Relaxed surfaces of Zr2TiN (Immm)

Miller indices refer to the conventional cell with roughly a = 3.3 Å, b = 4.1 Å, c = 10.0 Å. A slab's termination, or an adsorbate's site, needn't be the most stable one. Unless it was free, the lattice is the bulk crystal's, which may come from another functional.

A (103) slab (4 N, 4 Ti and 8 Zr atoms), relaxed in r2SCAN:
16
Lattice="4.0837 0 0 -2.0418 7.0513 0 0 0 22.2459" pbc="T T F"
N 0 2.281 7.503
Zr 0 4.456 7.633
Zr 0 0.076 7.784
Ti 2.042 2.284 7.784
Ti 2.042 0.016 9.937
Zr 0 2.265 9.894
Zr 2.042 4.776 9.997
N 2.042 7.036 9.998
N 2.042 4.694 12.248
Zr 2.042 6.954 12.249
Ti 0 4.663 12.309
Zr 2.042 2.414 12.352
Ti 0 2.394 14.462
Zr 2.042 4.603 14.462
Zr 2.042 0.223 14.613
N 2.042 2.398 14.743

A (103) slab with H added as an adsorbate (1 H, 8 N, 8 Ti and 16 Zr atoms), relaxed in r2SCAN with the first 16 atoms held:
33
Lattice="2.0418 7.0513 0 -8.1674 0 0 0 0 22.2459" pbc="T T F"
N -4.084 2.281 6.253
N 0 2.281 6.253
Zr -4.084 4.456 6.383
Zr 0 4.456 6.383
Zr -4.084 0.076 6.534
Zr 0 0.076 6.534
Ti -6.126 2.284 6.534
Ti -2.042 2.284 6.534
Zr -4.084 2.265 8.644
Zr 0 2.265 8.644
Ti -6.126 0.016 8.687
Ti -2.042 0.016 8.687
Zr -6.126 4.776 8.747
Zr -2.042 4.776 8.747
N -6.126 7.036 8.748
N -2.042 7.036 8.748
N -6.125 4.694 10.998
Ti -4.083 4.667 11.042
N -2.043 4.705 11.017
Zr -6.13 6.962 10.988
Zr -2.04 6.963 11.002
Zr -6.134 2.406 11.106
Zr -2.034 2.423 11.118
Ti -0.001 4.673 11.053
Ti -4.085 2.324 13.211
Ti 0 2.44 13.249
Zr -6.106 4.582 13.196
Zr -2.059 4.617 13.225
Zr -6.224 0.235 13.409
Zr -1.946 0.238 13.415
N -6.113 2.412 13.498
N -2.053 2.435 13.496
H -0.004 0.738 14.208

A (103) slab with H added as an adsorbate (1 H, 8 N, 8 Ti and 16 Zr atoms), relaxed in r2SCAN with the first 16 atoms held:
33
Lattice="2.0418 7.0513 0 -8.1674 0 0 0 0 22.2459" pbc="T T F"
N -4.084 2.281 6.253
N 0 2.281 6.253
Zr -4.084 4.456 6.383
Zr 0 4.456 6.383
Zr -4.084 0.076 6.534
Zr 0 0.076 6.534
Ti -6.126 2.284 6.534
Ti -2.042 2.284 6.534
Zr -4.084 2.265 8.644
Zr 0 2.265 8.644
Ti -6.126 0.016 8.687
Ti -2.042 0.016 8.687
Zr -6.126 4.776 8.747
Zr -2.042 4.776 8.747
N -6.126 7.036 8.748
N -2.042 7.036 8.748
N -6.125 4.687 10.995
N -2.047 4.713 11.028
Zr -6.133 6.957 10.975
Zr -2.037 6.96 10.999
Zr -6.103 2.409 11.088
Zr -2.065 2.432 11.11
Ti -4.089 4.67 11.052
Ti 0.002 4.672 11.063
Ti -4.088 2.327 13.242
Ti 0.002 2.474 13.161
Zr -6.099 4.584 13.219
Zr -2.075 4.613 13.236
Zr -6.357 0.193 13.445
Zr -1.822 0.209 13.437
N -6.131 2.356 13.47
N -2.037 2.41 13.481
H -6.13 6.401 14.302

A (103) slab with H added as an adsorbate (1 H, 8 N, 8 Ti and 16 Zr atoms), relaxed in r2SCAN with the first 16 atoms held:
33
Lattice="2.0418 7.0513 0 -8.1674 0 0 0 0 22.2459" pbc="T T F"
N -4.084 2.281 6.253
N 0 2.281 6.253
Zr -4.084 4.456 6.383
Zr 0 4.456 6.383
Zr -4.084 0.076 6.534
Zr 0 0.076 6.534
Ti -6.126 2.284 6.534
Ti -2.042 2.284 6.534
Zr -4.084 2.265 8.644
Zr 0 2.265 8.644
Ti -6.126 0.016 8.687
Ti -2.042 0.016 8.687
Zr -6.126 4.776 8.747
Zr -2.042 4.776 8.747
N -6.126 7.036 8.748
N -2.042 7.036 8.748
N -6.124 4.697 11.01
N -2.046 4.7 11.009
Ti 0 4.661 11.014
Zr -6.132 6.957 10.997
Zr -2.037 6.957 11.002
Zr -6.134 2.415 11.109
Zr -2.033 2.421 11.106
Ti -4.086 4.67 11.052
Ti -4.087 2.424 13.205
Ti 0.002 2.43 13.249
Zr -6.165 4.602 13.229
Zr -2.003 4.61 13.224
Zr -6.137 0.222 13.378
Zr -2.032 0.263 13.395
N -6.115 2.386 13.497
N -2.054 2.404 13.494
H 0.003 4.275 14.1
